Relaxed structures from a DFT study of C on O's site in HfZrO4 (P21)

They can include metastable forms and reference structures, such as a clean host or a free molecule. Learned potentials proposed many of the starting structures, and made any amorphous part.

A periodic cell (CHf16O63Zr16, charge +2), relaxed in r2SCAN:
96
Lattice="-0.0046 0 10.5321 10.0993 0 5.2652 -0.0023 10.1551 5.266" pbc="T T T"
O 2.111 0.662 1.937
Zr 1.136 2.434 2.472
Zr 3.841 0.025 2.829
O 2.851 3.224 3.348
O 5.224 1.281 3.877
O 0.186 6.287 3.851
O 0.198 3.668 4.1
O 2.826 0.768 4.574
O 2.854 5.807 4.565
Hf 3.855 2.573 5.109
Hf 6.164 0.065 5.405
Hf 1.175 5.048 5.42
Hf 1.269 0.038 5.638
O 2.273 8.367 5.931
O 2.19 3.278 6.002
O 7.274 3.342 6
O 9.888 1.242 6.355
O 4.794 1.31 6.497
O 4.875 6.385 6.465
O 4.86 3.853 6.67
O 7.109 0.834 7.126
O 2.163 5.785 7.168
O 7.21 5.804 7.204
O 2.209 0.748 7.301
Zr 6.218 2.624 7.743
Zr 1.276 7.607 7.654
Zr 1.186 2.61 7.789
Zr 6.242 7.62 7.758
Zr 3.94 0.027 8.099
Zr 8.892 5.044 8.055
Zr 3.873 5.096 8.081
O 2.911 8.322 8.61
O 7.931 8.368 8.626
O 2.911 3.264 8.654
O 7.912 3.262 8.689
O 0.207 1.302 9.138
O 5.229 6.36 9.136
O 0.193 6.556 9.138
C 9.961 0.633 9.202
O 5.38 1.267 9.219
O 5.233 3.834 9.347
O 0.195 3.905 9.342
O 5.246 8.895 9.337
O 0.188 9.311 9.274
O 8.528 0.695 9.648
O 2.843 5.819 9.838
O 7.882 5.855 9.824
O 2.937 0.745 9.868
Hf 8.953 7.601 10.319
Hf 3.882 2.563 10.401
Hf 3.874 7.614 10.369
Hf 8.917 2.613 10.5
Hf 1.216 0.006 10.644
Hf 1.192 5.086 10.75
Hf 6.22 5.094 10.7
O 2.191 8.334 11.237
O 2.187 3.255 11.277
O 7.237 3.315 11.256
O 7.41 8.563 11.323
O 9.925 6.341 11.711
O 4.866 6.362 11.727
O 4.825 1.279 11.802
O 9.943 1.335 11.827
O 10.025 8.816 11.818
O 4.903 8.904 11.919
O 4.881 3.813 11.953
O 9.907 3.858 11.968
O 7.291 0.8 12.3
O 7.229 5.835 12.43
O 2.166 5.79 12.465
Zr 8.713 9.966 12.902
Zr 6.242 2.574 13.037
Zr 1.192 7.606 13.012
Zr 6.209 7.602 13.002
Zr 8.931 0.042 13.342
Zr 3.847 5.051 13.332
Zr 8.932 5.193 13.353
O 2.919 8.335 13.848
O 7.936 3.332 13.881
O 7.952 8.264 13.883
O 5.235 6.33 14.375
O 5.231 3.814 14.614
O 0.214 8.887 14.555
O 5.275 8.875 14.596
O 7.851 0.819 15.027
O 7.914 5.866 15.127
Hf 8.921 2.594 15.614
Hf 3.889 7.588 15.591
Hf 8.917 7.663 15.665
Hf 6.227 5.1 15.966
Hf 6.125 10.124 16.06
O 7.254 8.402 16.517
O 9.895 6.346 16.998
O 9.921 3.776 17.231
O 4.89 8.932 17.201
O 9.922 8.896 17.2

A periodic cell (CHf16O63Zr16), relaxed in r2SCAN:
96
Lattice="-0.0046 0 10.5321 10.0993 0 5.2652 -0.0023 10.1551 5.266" pbc="T T T"
O 2.185 0.658 1.885
Zr 1.143 2.446 2.505
Zr 3.862 0.024 2.823
O 2.891 3.218 3.354
C 0.267 0.933 3.85
O 5.263 1.29 3.878
O 0.182 6.301 3.868
O 0.174 3.688 4.093
O 2.96 0.678 4.64
O 7.888 0.768 4.563
O 2.852 5.788 4.588
Hf 3.866 2.553 5.101
Hf 6.174 0.046 5.416
Hf 1.142 5.038 5.431
Hf 1.262 0.085 5.626
O 2.197 8.342 5.912
O 2.179 3.252 5.985
O 7.225 3.301 5.976
O 9.877 1.275 6.407
O 4.807 1.304 6.494
O 4.847 6.367 6.477
O 4.838 3.845 6.673
O 7.097 0.779 7.152
O 2.128 5.796 7.187
O 7.197 5.785 7.213
O 2.179 0.778 7.304
Zr 6.18 2.589 7.743
Zr 1.226 7.667 7.656
Zr 1.154 2.625 7.786
Zr 6.204 7.633 7.754
Zr 3.894 0.021 8.087
Zr 8.886 5.045 8.08
Zr 3.843 5.108 8.086
O 7.905 3.239 8.618
O 2.881 3.288 8.639
O 2.91 8.292 8.601
O 7.939 8.327 8.607
O 5.218 6.352 9.142
O 0.171 6.595 9.146
O 0.187 1.323 9.164
O 5.216 1.291 9.154
O 0.315 9.522 9.158
O 5.223 3.83 9.344
O 0.186 3.925 9.348
O 5.256 8.886 9.33
O 7.805 0.69 9.793
O 7.884 5.832 9.847
O 2.87 0.738 9.855
O 2.835 5.825 9.855
Hf 8.906 2.378 10.33
Hf 8.921 7.626 10.348
Hf 3.859 2.552 10.389
Hf 3.871 7.625 10.372
Hf 1.169 0.024 10.68
Hf 6.167 0.018 10.726
Hf 6.23 5.057 10.713
Hf 1.189 5.082 10.769
O 7.239 3.237 11.227
O 2.185 3.283 11.241
O 2.175 8.342 11.237
O 7.289 8.428 11.273
O 4.87 6.363 11.736
O 9.902 6.367 11.72
O 4.838 1.295 11.766
O 9.879 1.311 11.856
O 4.868 8.901 11.924
O 9.92 8.886 11.873
O 4.87 3.82 11.951
O 9.923 3.864 11.98
O 7.199 0.701 12.452
O 2.159 5.794 12.484
O 7.209 5.787 12.47
Zr 6.258 2.567 13.006
Zr 1.165 7.618 13.007
Zr 6.23 7.623 12.991
Zr 8.773 10.152 13.166
Zr 8.946 5.171 13.333
Zr 8.903 0.039 13.361
Zr 3.857 5.063 13.351
O 7.955 3.295 13.88
O 2.897 8.315 13.858
O 8.003 8.271 13.882
O 5.233 6.35 14.399
O 5.242 3.824 14.608
O 0.195 8.896 14.561
O 5.257 8.89 14.585
O 7.91 5.83 15.144
Hf 8.913 2.599 15.637
Hf 3.877 7.607 15.613
Hf 8.851 7.615 15.687
Hf 6.203 5.089 15.981
O 7.187 8.339 16.506
O 9.887 6.35 17.022
O 9.884 3.803 17.213
O 4.828 8.895 17.203
O 9.898 8.903 17.155

A periodic cell (CHf16O63Zr16), relaxed in r2SCAN:
96
Lattice="-0.0046 0 10.5321 10.0993 0 5.2652 -0.0023 10.1551 5.266" pbc="T T T"
O 2.161 0.661 1.886
Zr 1.274 2.554 2.308
Zr 3.858 0.018 2.825
O 2.942 3.229 3.321
O 0.176 6.116 3.849
O 5.255 1.282 3.879
C 0.276 1.669 3.984
O 0.272 3.266 4.114
O 2.936 0.678 4.615
O 7.89 0.756 4.56
O 2.839 5.787 4.567
Hf 3.876 2.541 5.093
Hf 6.215 0.013 5.446
Hf 1.169 0.11 5.481
Hf 1.181 5.015 5.471
O 2.175 8.322 5.946
O 2.209 3.263 5.991
O 7.279 3.334 5.989
O 9.928 1.291 6.403
O 4.858 1.29 6.478
O 4.835 6.363 6.461
O 4.869 3.828 6.647
O 2.154 0.735 7.213
O 7.225 0.752 7.172
O 2.117 5.773 7.161
O 7.181 5.807 7.184
Zr 6.213 2.565 7.725
Zr 6.199 7.64 7.741
Zr 1.154 7.678 7.716
Zr 1.165 2.564 7.768
Zr 8.812 5.024 8.025
Zr 3.845 5.094 8.048
Zr 3.856 0.007 8.063
Zr 8.969 0.172 8.063
O 2.908 3.241 8.569
O 2.882 8.323 8.593
O 7.921 8.312 8.606
O 7.89 3.269 8.663
O 0.192 1.248 9.147
O 5.237 1.276 9.13
O 0.166 6.426 9.123
O 5.204 6.36 9.12
O 0.177 3.843 9.32
O 5.224 3.836 9.313
O 5.24 8.899 9.332
O 0.199 9.057 9.314
O 2.856 0.729 9.83
O 7.855 0.689 9.849
O 2.824 5.844 9.799
O 7.857 5.819 9.822
Hf 3.894 2.548 10.334
Hf 3.843 7.637 10.36
Hf 8.883 7.577 10.366
Hf 8.767 2.406 10.525
Hf 1.145 5.131 10.677
Hf 6.167 5.114 10.703
O 2.222 3.332 11.104
O 2.175 8.33 11.25
O 7.242 8.358 11.22
O 7.132 3.334 11.258
O 4.836 1.293 11.749
O 4.821 6.379 11.733
O 9.895 6.358 11.726
O 9.848 1.266 11.875
O 4.812 3.838 11.925
O 9.893 3.823 11.937
O 4.875 8.91 11.943
O 9.901 8.928 11.937
O 7.22 0.769 12.426
O 2.133 5.763 12.436
O 7.192 5.818 12.445
Zr 6.185 2.581 13.013
Zr 1.145 7.587 12.979
Zr 6.253 7.657 13.016
Zr 3.851 5.104 13.324
Zr 8.895 5.126 13.328
O 7.928 3.27 13.868
O 2.865 8.307 13.864
O 7.943 8.368 13.873
O 5.221 6.363 14.389
O 5.252 3.83 14.594
O 0.176 8.8 14.591
O 5.212 8.894 14.604
O 7.884 5.862 15.089
Hf 8.91 2.558 15.611
Hf 3.846 7.608 15.613
Hf 8.917 7.706 15.613
Hf 6.205 5.111 15.948
Hf 1.159 10.121 15.935
Hf 6.162 10.144 15.985
O 7.222 8.369 16.512
O 9.866 6.38 16.976
O 9.919 3.835 17.187
O 4.836 8.898 17.204
O 9.902 8.906 17.19
Zr 8.887 10.152 18.622

A periodic cell (CHf16O63Zr16, charge +2), relaxed in r2SCAN:
96
Lattice="-0.0046 0 10.5321 10.0993 0 5.2652 -0.0023 10.1551 5.266" pbc="T T T"
O 2.039 0.643 2.244
Zr 1.235 2.777 2.379
O 2.93 3.319 3.364
C 1.459 0.954 3.572
O 5.171 1.271 3.881
O 0.153 6.3 3.877
O 0.18 3.73 4.07
O 2.635 0.921 4.466
O 7.883 0.736 4.573
O 2.821 5.864 4.561
Hf 3.903 2.63 5.116
Hf 1.171 5.069 5.442
Hf 6.215 0.012 5.454
O 2.225 3.329 5.987
O 7.233 3.261 5.963
O 2.243 8.43 6.035
O 4.818 1.285 6.448
O 9.921 1.29 6.537
O 4.853 6.36 6.473
O 4.872 3.833 6.652
O 2.182 0.671 7.196
O 7.178 0.677 7.208
O 2.16 5.82 7.176
O 7.216 5.797 7.168
Zr 1.201 2.511 7.709
Zr 6.228 2.558 7.721
Zr 6.26 7.595 7.741
Zr 1.186 7.614 7.758
Zr 3.994 10.091 8.027
Zr 3.864 0.006 8.099
Zr 3.853 5.08 8.055
Zr 8.89 5.067 8.06
O 2.918 3.212 8.585
O 7.936 3.226 8.622
O 7.94 8.322 8.624
O 2.85 8.409 8.685
O 0.163 1.243 9.116
O 5.263 1.271 9.147
O 0.169 6.326 9.12
O 5.217 6.361 9.133
O 0.203 3.786 9.305
O 5.256 3.824 9.315
O 5.241 8.902 9.319
O 0.073 8.819 9.385
O 8.06 0.76 9.802
O 2.836 5.836 9.807
O 7.871 5.808 9.824
O 2.832 0.735 9.94
Hf 3.903 2.547 10.351
Hf 8.862 2.604 10.438
Hf 3.88 7.601 10.36
Hf 8.893 7.585 10.388
Hf 1.139 5.107 10.645
Hf 6.277 0.014 10.676
Hf 6.189 5.101 10.703
Hf 1.155 9.962 10.765
O 2.218 3.296 11.161
O 7.232 8.367 11.235
O 7.226 3.311 11.254
O 2.194 8.25 11.276
O 9.968 1.256 11.609
O 4.853 1.253 11.738
O 9.901 6.336 11.736
O 4.823 6.353 11.74
O 4.86 3.81 11.93
O 9.909 3.794 11.935
O 4.834 8.9 11.934
O 9.924 8.862 11.957
O 7.234 0.747 12.421
O 7.193 5.801 12.444
O 2.106 5.694 12.468
Zr 6.21 2.556 13.022
Zr 6.189 7.624 13
Zr 1.181 7.556 13.061
Zr 3.864 5.111 13.333
Zr 8.901 5.071 13.317
Zr 8.86 10.073 13.3
O 7.931 3.235 13.874
O 2.879 8.329 13.899
O 7.882 8.327 13.871
O 5.224 6.362 14.412
O 5.266 3.829 14.589
O 5.236 8.899 14.619
O 0.185 8.861 14.66
O 7.889 5.797 15.085
Hf 8.919 2.539 15.622
Hf 3.863 7.626 15.64
Hf 8.882 7.56 15.66
Hf 6.214 5.089 15.961
Hf 1.115 10.132 15.971
O 7.264 8.394 16.506
O 9.9 6.352 17.002
O 9.843 3.862 17.127
O 4.926 8.892 17.198
O 9.918 8.847 17.281
Zr 8.896 10.141 18.603

A periodic cell (CHf32O127Zr32, charge -2), relaxed in r2SCAN:
192
Lattice="10.1016 -10.1551 -0.0009 -10.1016 -10.1551 0.0009 -10.097 0 -10.5312" pbc="T T T"
Hf -13.975 -15.225 -10.354
Hf -8.919 -15.233 -10.354
Hf -19.013 -10.147 -10.357
Hf -13.98 -10.141 -10.364
Hf -8.932 -10.137 -10.362
Hf -13.98 -5.064 -10.36
Hf -8.924 -5.066 -10.356
Hf -3.866 -10.136 -10.345
O -7.874 -16.981 -9.873
O -12.943 -11.938 -9.834
O -7.891 -11.932 -9.832
O -2.843 -11.941 -9.825
O -12.943 -6.859 -9.826
O -7.901 -6.872 -9.83
O -2.854 -6.863 -9.841
O -7.893 -1.813 -9.835
O -10.268 -19.033 -9.396
O -5.249 -13.951 -9.339
O -10.289 -13.937 -9.334
O -15.328 -8.863 -9.339
O -10.303 -8.869 -9.32
O -5.263 -8.88 -9.337
O -10.301 -3.802 -9.331
O -5.251 -3.797 -9.335
O -10.318 -16.48 -9.138
O -5.221 -16.486 -9.122
O -15.325 -11.413 -9.133
O -10.281 -11.403 -9.132
O -5.227 -11.412 -9.123
O -0.156 -11.422 -9.135
O -10.28 -6.337 -9.123
O -5.226 -6.34 -9.118
O -7.878 -19.606 -8.662
O -12.995 -14.497 -8.619
O -7.944 -14.505 -8.603
O -2.899 -14.524 -8.603
O -12.991 -9.438 -8.611
O -7.953 -9.439 -8.608
O -2.887 -9.395 -8.633
O -7.948 -4.381 -8.603
Zr -13.969 -12.675 -8.063
Zr -8.92 -12.665 -8.068
Zr -3.862 -12.679 -8.056
Zr -13.973 -7.599 -8.063
Zr -8.921 -7.598 -8.058
Zr -3.843 -7.612 -8.051
Zr -8.923 -2.53 -8.054
Zr -8.976 -17.79 -8.013
Zr -11.281 -15.193 -7.725
Zr -6.251 -15.237 -7.728
Zr -16.338 -10.139 -7.722
Zr -11.286 -10.13 -7.733
Zr -6.24 -10.137 -7.739
Zr -1.13 -10.119 -7.692
Zr -11.292 -5.071 -7.731
Zr -6.229 -5.065 -7.73
O -7.197 -17.067 -7.177
O -12.257 -11.967 -7.192
O -7.213 -11.977 -7.187
O -2.173 -12.025 -7.161
O -12.255 -6.916 -7.191
O -7.218 -6.902 -7.189
O -2.209 -6.809 -7.162
O -7.193 -1.847 -7.201
O -4.875 -13.96 -6.669
O -9.924 -13.904 -6.666
O -14.945 -8.876 -6.67
O -9.924 -8.871 -6.668
O -4.912 -8.869 -6.681
O -9.925 -3.84 -6.673
O -4.871 -3.805 -6.682
C 0.2 -8.892 -6.643
O -4.854 -16.498 -6.456
O -9.929 -16.393 -6.467
O 0.207 -11.509 -6.453
O -14.937 -11.424 -6.461
O -9.908 -11.392 -6.467
O -4.868 -11.413 -6.463
O -9.91 -6.349 -6.461
O -4.88 -6.334 -6.45
O -7.258 -14.478 -5.963
O -2.202 -14.522 -5.956
O -12.3 -9.411 -5.961
O -7.268 -9.405 -5.971
O -2.314 -9.363 -5.984
O -7.253 -4.341 -5.964
O -2.214 -4.283 -5.96
O 2.927 -9.472 -5.935
Hf -1.108 -7.65 -5.485
Hf -6.244 -17.782 -5.44
Hf -11.276 -12.666 -5.435
Hf -6.23 -12.688 -5.436
Hf -1.187 -12.704 -5.435
Hf -11.279 -7.608 -5.432
Hf -6.231 -7.605 -5.437
Hf -6.227 -2.533 -5.437
Hf -8.937 -15.209 -5.087
Hf -3.889 -15.232 -5.091
Hf -13.986 -10.141 -5.095
Hf -8.932 -10.14 -5.095
Hf -3.896 -10.146 -5.093
Hf 1.119 -10.11 -5.128
Hf -8.931 -5.073 -5.098
Hf -3.859 -5.092 -5.093
O -2.853 -17.029 -4.565
O -2.866 -11.953 -4.562
O 2.207 -11.999 -4.559
O -7.909 -11.946 -4.57
O -7.916 -6.877 -4.577
O 2.215 -6.841 -4.552
O -2.846 -1.775 -4.555
O -2.872 -6.864 -4.54
O -5.252 -13.956 -4.068
O -0.197 -13.961 -4.066
O -10.299 -8.871 -4.072
O -5.263 -8.873 -4.069
O 4.866 -8.869 -4.058
O -5.239 -3.798 -4.07
O -0.202 -3.783 -4.062
O -0.257 -8.863 -3.959
O -5.228 -16.492 -3.85
O -0.188 -16.493 -3.863
O -10.284 -11.406 -3.861
O -5.257 -11.427 -3.856
O -0.199 -11.413 -3.869
O 4.868 -11.409 -3.86
O -5.255 -6.337 -3.857
O -0.155 -6.318 -3.849
O 2.159 -9.408 -3.352
O -2.891 -19.589 -3.346
O -7.941 -14.496 -3.331
O -2.897 -14.519 -3.341
O 2.15 -14.537 -3.34
O -2.929 -9.47 -3.319
O -7.946 -9.442 -3.348
O -2.892 -4.356 -3.333
Zr -3.868 -17.756 -2.792
Zr -8.921 -12.667 -2.793
Zr -3.871 -12.675 -2.801
Zr 1.184 -12.672 -2.82
Zr -8.919 -7.598 -2.798
Zr -3.859 -7.596 -2.815
Zr 1.174 -7.599 -2.793
Zr -3.87 -2.516 -2.797
Zr -6.24 -15.219 -2.466
Zr -1.182 -15.213 -2.465
Zr -11.289 -10.133 -2.465
Zr -6.232 -10.13 -2.467
Zr -1.186 -10.127 -2.459
Zr 3.854 -10.131 -2.475
Zr -6.236 -5.059 -2.467
Zr -1.185 -5.062 -2.466
O -2.158 -17.051 -1.927
O -7.212 -11.974 -1.919
O -2.162 -11.989 -1.923
O 2.888 -11.969 -1.923
O -7.203 -6.904 -1.943
O -2.156 -6.9 -1.912
O 2.889 -6.894 -1.912
O -2.158 -1.823 -1.917
O -4.874 -13.955 -1.407
O 0.175 -13.949 -1.411
O -9.925 -8.873 -1.429
O -4.868 -8.877 -1.406
O 0.192 -8.87 -1.366
O 5.224 -8.871 -1.405
O -4.871 -3.792 -1.405
O 0.18 -3.794 -1.401
O -4.858 -16.489 -1.193
O 0.196 -16.488 -1.206
O -9.906 -11.41 -1.203
O -4.856 -11.412 -1.201
O 0.192 -11.407 -1.203
O 5.246 -11.408 -1.198
O -4.859 -6.33 -1.194
O 0.19 -6.329 -1.187
O -2.205 -14.484 -0.7
O 2.843 -14.468 -0.706
O -7.253 -9.397 -0.724
O -2.202 -9.398 -0.693
O 2.844 -9.404 -0.701
O 7.891 -9.401 -0.716
O -2.204 -4.324 -0.692
O 2.848 -4.332 -0.695
Hf -1.169 -17.756 -0.163
Hf -6.224 -12.684 -0.169
Hf -1.174 -12.685 -0.176
Hf 3.878 -12.678 -0.173
Hf -6.234 -7.603 -0.167
Hf -1.174 -7.601 -0.162
Hf 3.878 -7.605 -0.166
Hf -1.168 -2.518 -0.16

A periodic cell (CHf32O127Zr32), relaxed in r2SCAN:
192
Lattice="10.1016 -10.1551 -0.0009 -10.1016 -10.1551 0.0009 -10.097 0 -10.5312" pbc="T T T"
Hf -13.969 -15.216 -10.358
Hf -18.989 -10.175 -10.4
Hf -13.98 -10.141 -10.362
Hf -8.919 -10.144 -10.351
Hf -3.895 -10.127 -10.364
Hf -13.986 -5.078 -10.359
Hf -8.916 -5.079 -10.356
Hf -8.919 -15.263 -10.33
O -7.92 -17.04 -9.799
O -12.94 -11.938 -9.837
O -7.897 -11.946 -9.837
O -2.772 -11.858 -9.783
O -12.954 -6.869 -9.824
O -7.898 -6.883 -9.828
O -2.842 -6.855 -9.821
O -7.856 -1.81 -9.839
O -0.172 -8.934 -9.436
O -10.293 -13.967 -9.333
O -5.248 -13.959 -9.343
O -15.363 -8.877 -9.329
O -10.301 -8.883 -9.317
O -5.26 -8.864 -9.302
O -10.297 -3.831 -9.336
O -5.239 -3.791 -9.33
O -0.102 -11.501 -9.208
O -10.318 -16.539 -9.091
O -5.235 -16.498 -9.122
O -15.318 -11.406 -9.133
O -10.281 -11.421 -9.131
O -5.217 -11.414 -9.131
O -10.278 -6.356 -9.121
O -5.225 -6.324 -9.122
O -7.976 -19.65 -8.6
O -12.988 -14.498 -8.61
O -7.945 -14.505 -8.601
O -2.896 -14.517 -8.621
O -7.937 -9.458 -8.594
O -12.996 -9.437 -8.617
O -2.912 -9.377 -8.605
O -7.939 -4.4 -8.601
Zr -13.966 -12.669 -8.063
Zr -8.914 -12.667 -8.067
Zr -3.892 -12.711 -8.067
Zr -13.981 -7.614 -8.055
Zr -8.911 -7.609 -8.056
Zr -8.881 -2.561 -8.053
Zr -9.058 -17.894 -7.974
Zr -1.227 -10.291 -7.981
Zr -3.847 -7.554 -8.046
Zr -6.275 -15.268 -7.733
Zr -11.281 -15.194 -7.726
Zr -16.351 -10.151 -7.732
Zr -11.283 -10.136 -7.732
Zr -6.208 -10.127 -7.724
Zr -11.291 -5.077 -7.739
Zr -6.223 -5.062 -7.721
O -7.264 -17.081 -7.175
O -12.257 -11.97 -7.187
O -7.198 -11.966 -7.199
O -2.188 -12.028 -7.182
O -12.271 -6.909 -7.188
O -7.193 -6.926 -7.186
O -7.168 -1.859 -7.205
O -2.22 -6.795 -7.109
O -4.886 -13.978 -6.684
O -9.919 -13.916 -6.663
O -15 -8.886 -6.667
O -9.913 -8.879 -6.665
O -9.923 -3.845 -6.678
O -4.859 -3.798 -6.668
C -0.237 -8.963 -6.597
O -4.745 -8.893 -6.604
O -4.882 -16.51 -6.456
O 0.243 -11.511 -6.505
O -14.957 -11.41 -6.457
O -9.898 -11.396 -6.469
O -4.85 -11.429 -6.468
O -9.907 -6.354 -6.462
O -9.881 -16.415 -6.441
O -4.884 -6.327 -6.448
O -7.251 -14.471 -5.968
O -2.208 -14.498 -5.969
O -12.314 -9.401 -5.974
O -7.209 -9.408 -5.964
O -1.597 -9.431 -6.035
O 2.778 -9.397 -5.986
O -7.255 -4.335 -5.965
O -2.193 -4.304 -5.942
Hf -6.228 -12.697 -5.456
Hf -1.155 -12.686 -5.463
Hf -6.271 -17.77 -5.443
Hf -11.272 -12.662 -5.432
Hf -11.281 -7.608 -5.436
Hf -6.22 -7.599 -5.418
Hf -1.11 -7.432 -5.362
Hf -6.227 -2.532 -5.428
Hf -8.911 -15.174 -5.076
Hf -3.884 -15.232 -5.103
Hf -13.991 -10.139 -5.094
Hf -8.918 -10.133 -5.102
Hf 1.099 -10.137 -5.09
Hf -8.936 -5.072 -5.099
Hf -3.875 -5.062 -5.095
Hf -3.925 -10.188 -5.032
O -2.855 -17.023 -4.566
O 2.199 -11.967 -4.568
O -7.886 -11.936 -4.571
O -2.833 -11.923 -4.572
O -7.9 -6.874 -4.569
O -2.846 -1.772 -4.555
O -2.899 -6.86 -4.546
O 2.196 -6.836 -4.537
O -5.236 -13.932 -4.073
O -0.196 -13.944 -4.073
O -10.297 -8.868 -4.08
O 4.839 -8.872 -4.069
O -5.246 -3.797 -4.064
O -0.19 -3.761 -4.055
O -5.256 -8.879 -4.036
O -0.193 -8.801 -3.956
O -5.235 -16.483 -3.856
O -0.184 -16.486 -3.86
O -10.271 -11.392 -3.874
O -5.198 -11.382 -3.885
O -0.19 -11.396 -3.873
O 4.867 -11.411 -3.858
O -5.251 -6.337 -3.844
O -0.158 -6.271 -3.828
O -2.853 -9.413 -3.434
O -2.901 -19.583 -3.348
O -7.924 -14.485 -3.334
O -2.89 -14.515 -3.35
O 2.149 -14.529 -3.341
O -7.94 -9.437 -3.347
O 2.158 -9.429 -3.343
O -2.896 -4.355 -3.337
Zr -3.875 -17.749 -2.8
Zr -8.912 -12.657 -2.802
Zr -3.837 -12.69 -2.795
Zr 1.184 -12.677 -2.809
Zr -8.926 -7.597 -2.801
Zr -3.872 -7.586 -2.787
Zr 1.191 -7.59 -2.769
Zr -3.873 -2.518 -2.796
Zr -6.226 -15.214 -2.463
Zr -1.178 -15.21 -2.465
Zr -11.294 -10.134 -2.48
Zr -6.235 -10.123 -2.452
Zr -1.159 -10.11 -2.456
Zr 3.854 -10.135 -2.472
Zr -6.248 -5.061 -2.459
Zr -1.192 -5.035 -2.445
O -2.164 -17.05 -1.923
O -7.194 -11.963 -1.929
O -2.148 -11.97 -1.931
O 2.898 -11.988 -1.927
O -7.223 -6.904 -1.91
O -2.158 -6.886 -1.915
O 2.908 -6.891 -1.906
O -2.156 -1.828 -1.919
O -4.859 -13.954 -1.409
O 0.179 -13.951 -1.408
O -9.925 -8.881 -1.444
O -4.86 -8.876 -1.399
O 0.198 -8.867 -1.357
O 5.226 -8.871 -1.398
O -4.879 -3.798 -1.406
O 0.191 -3.794 -1.402
O -4.846 -16.487 -1.191
O 0.185 -16.492 -1.19
O -9.899 -11.415 -1.23
O -4.842 -11.411 -1.214
O 0.201 -11.403 -1.207
O 5.253 -11.415 -1.189
O -4.87 -6.337 -1.19
O 0.188 -6.33 -1.185
O -2.206 -14.473 -0.706
O 2.838 -14.498 -0.687
O -7.238 -9.397 -0.703
O -2.213 -9.393 -0.726
O 2.854 -9.407 -0.695
O 7.884 -9.401 -0.708
O -2.217 -4.313 -0.694
O 2.858 -4.331 -0.695
Hf -1.179 -17.764 -0.178
Hf -6.202 -12.689 -0.175
Hf -1.164 -12.686 -0.174
Hf 3.869 -12.69 -0.172
Hf -1.173 -7.604 -0.155
Hf 3.882 -7.602 -0.162
Hf -1.158 -2.542 -0.185
Hf -6.253 -7.592 -0.145
